Relaxed structures from a DFT study of the gas-phase protolysis IrCp(CO)2 + CH3OH → Ir(CH3O)(CO)2 + CpH

They can include metastable forms and fragments. Learned potentials proposed many of the starting structures.

A free molecule (3 C, 3 H, 1 Ir and 3 O atoms, singlet), relaxed in ωB97X-D3(BJ):
10
pbc="F F F"
Ir 0.307 0.351 0.726
C -0.047 -1.133 -1.919
H -1.106 -0.828 -1.88
H 0.005 -2.235 -1.953
H 0.403 -0.738 -2.845
O 0.695 -0.669 -0.809
C -0.244 0.079 2.448
O -0.607 -0.158 3.51
C 0.297 2.107 1.235
O 0.296 3.226 1.487

The products' complex (8 C, 9 H, 1 Ir and 3 O atoms, singlet), relaxed in ωB97X-D3(BJ):
21
pbc="F F F"
Ir -0.486 0.822 0.23
C 0.283 -1.383 0.26
H -0.708 -1.832 0.342
C 0.774 -0.746 -0.871
H 0.242 -0.69 -1.822
C 2.274 -0.616 -0.733
H 2.764 -1.228 -1.512
C 2.543 -1.175 0.637
H 3.53 -1.181 1.105
C 1.4 -1.616 1.197
H 1.288 -2.061 2.187
C -1.512 2.269 0.852
O -2.122 3.147 1.249
C 0.978 1.482 1.165
O 1.89 1.897 1.73
C -3.191 0.521 -1.029
H -3.171 1.541 -1.464
H -3.76 0.571 -0.08
H -3.764 -0.12 -1.723
O -1.907 -0.015 -0.856
H 2.654 0.412 -0.865
